Relaxed structures: P-43m Cu3NbSe4(110) on R-3 CaSnO3(10-14)

1 cell of Cu3NbSe4(110) on 1 of CaSnO3(10-14), with [001] along [1-210]; the film is strained by +2.4% and −2.1% in the plane and −0.3% along its normal. The learned potential PET-MAD placed the film on the substrate, for up to three pairs of terminations. DFT then relaxed up to 6 Å on each side of the interface, with the rest of the substrate held and the rest of the film rigid, and the same atoms of each slab alone.

The interface (14 Ca, 18 Cu, 6 Nb, 42 O, 24 Se and 14 Sn atoms), relaxed in r2SCAN+rVV10:
118
Lattice="5.5036 0 0 0 8.1387 0 0 0 60.48" pbc="T T F"
O 3.832 0.21 7.669
O 5.064 5.6 8.294
O 0.91 1.284 8.379
Sn 5.427 7.565 8.639
Ca 5.488 3.33 8.75
Ca 2.918 5.326 9.053
Sn 2.73 0.902 9.191
O 3.362 2.914 9.391
O 1.753 7.175 9.521
O 4.33 8.088 10.287
O 1.128 4.163 10.519
O 2.09 1.298 11.194
O 3.705 5.09 11.245
Sn 2.743 3.206 11.461
Ca 2.737 7.132 11.727
Ca 0.01 0.783 11.993
Sn 0.004 4.688 12.171
O 4.544 2.817 12.38
O 0.659 6.604 12.485
O 1.628 3.708 13.13
O 3.876 7.909 13.512
O 0.962 0.671 14.233
O 4.838 5.008 14.171
Sn 0 6.93 14.462
Ca 0 2.704 14.658
Ca 2.752 4.496 14.961
Sn 2.752 0.269 15.158
O 3.418 2.191 15.449
O 1.79 6.528 15.387
O 4.379 7.429 16.108
O 1.124 3.492 16.489
O 2.086 0.591 17.149
O 3.713 4.393 17.21
Sn 2.752 2.513 17.44
Ca 2.752 6.425 17.636
Ca 0 0.079 17.939
Sn 0 3.991 18.135
O 4.542 2.111 18.365
O 0.666 5.913 18.427
O 1.628 3.012 19.086
O 3.876 7.213 19.467
O 4.838 4.312 20.126
O 0.962 8.114 20.188
Sn 0 6.234 20.418
Ca 0 2.008 20.614
Ca 2.752 3.8 20.917
Sn 2.752 7.713 21.113
O 1.79 5.833 21.343
O 3.418 1.496 21.404
O 4.379 6.734 22.064
O 1.124 2.796 22.445
O 2.099 8.045 23.101
O 3.718 3.687 23.151
Sn 2.747 1.828 23.41
Ca 2.757 5.708 23.571
Ca 0.013 7.538 23.836
Sn 5.503 3.299 24.092
O 4.551 1.42 24.316
O 0.663 5.22 24.334
O 1.626 2.373 25.068
O 3.923 6.549 25.314
O 4.793 3.644 26.071
O 0.953 7.462 26.074
Sn 0.031 5.576 26.31
Ca 5.358 1.226 26.55
Sn 2.796 7.056 26.915
Ca 2.737 3.105 26.954
O 3.225 0.818 27.231
O 1.847 5.229 27.162
O 4.413 6.172 27.918
Se 0.266 2.929 29.042
Cu 4.36 4.842 29.268
Se 2.933 0.738 30.947
Nb 4.302 2.724 30.997
Cu 1.568 2.712 31.1
Se 2.89 4.761 31.071
Se 0.157 6.787 32.945
Cu 4.26 0.671 32.959
Se 0.151 2.69 33.045
Cu 4.323 4.73 33.014
Se 2.878 0.663 34.957
Se 2.87 4.778 34.961
Cu 1.512 6.792 34.96
Nb 4.267 6.788 34.959
Cu 4.286 0.685 36.942
Se 0.154 2.717 36.907
Cu 4.291 4.752 36.938
Se 0.153 6.789 36.974
Se 2.87 0.709 38.923
Cu 1.512 2.722 38.923
Nb 4.267 2.718 38.922
Se 2.878 4.732 38.92
Cu 4.291 0.682 40.901
Se 0.153 2.719 40.937
Cu 4.286 4.754 40.905
Se 0.154 6.787 40.87
Se 2.878 0.663 42.883
Se 2.87 4.778 42.887
Cu 1.512 6.792 42.886
Nb 4.267 6.788 42.885
Se 0.154 2.717 44.833
Cu 4.286 0.685 44.868
Cu 4.291 4.752 44.864
Se 0.153 6.789 44.9
Se 2.87 0.709 46.85
Cu 1.512 2.722 46.849
Nb 4.267 2.718 46.848
Se 2.878 4.732 46.846
Cu 4.33 0.663 48.795
Se 0.136 6.752 48.803
Se 0.156 2.721 48.86
Cu 4.241 4.739 48.85
Se 2.865 0.718 50.719
Se 2.876 4.809 50.843
Cu 1.522 6.813 50.78
Nb 4.268 6.77 50.833
Cu 4.503 0.724 52.358
Se 0.228 6.974 52.821

The strained slab of P-43m Cu3NbSe4(110) alone (18 Cu, 6 Nb and 24 Se atoms), relaxed in r2SCAN+rVV10:
48
Lattice="5.5036 0 0 0 8.1387 0 0 0 38.4" pbc="T T F"
Se 0.199 2.884 7.283
Cu 4.44 4.761 7.702
Se 2.86 0.745 9.261
Nb 4.259 2.706 9.283
Cu 1.508 2.761 9.316
Se 2.852 4.796 9.384
Cu 4.23 0.678 11.25
Se 0.134 6.79 11.242
Se 0.135 2.688 11.316
Cu 4.309 4.722 11.307
Se 2.857 0.661 13.253
Se 2.849 4.777 13.257
Cu 1.491 6.79 13.256
Nb 4.245 6.787 13.255
Cu 4.265 0.684 15.238
Se 0.133 2.716 15.203
Cu 4.27 4.75 15.234
Se 0.132 6.788 15.27
Se 2.849 0.708 17.22
Cu 1.491 2.721 17.219
Nb 4.245 2.717 17.218
Se 2.857 4.731 17.216
Cu 4.27 0.681 19.197
Se 0.132 2.718 19.233
Cu 4.265 4.753 19.201
Se 0.133 6.786 19.166
Se 2.857 0.661 21.179
Se 2.849 4.777 21.183
Cu 1.491 6.79 21.182
Nb 4.245 6.787 21.181
Se 0.133 2.716 23.129
Cu 4.265 0.684 23.164
Cu 4.27 4.75 23.16
Se 0.132 6.788 23.196
Se 2.849 0.708 25.146
Cu 1.491 2.721 25.145
Nb 4.245 2.717 25.144
Se 2.857 4.731 25.142
Cu 4.308 0.662 27.091
Cu 4.22 4.738 27.146
Se 0.115 6.751 27.099
Se 0.134 2.72 27.156
Se 2.843 0.717 29.015
Se 2.855 4.808 29.139
Cu 1.501 6.812 29.076
Nb 4.247 6.769 29.128
Cu 4.482 0.723 30.654
Se 0.207 6.973 31.117
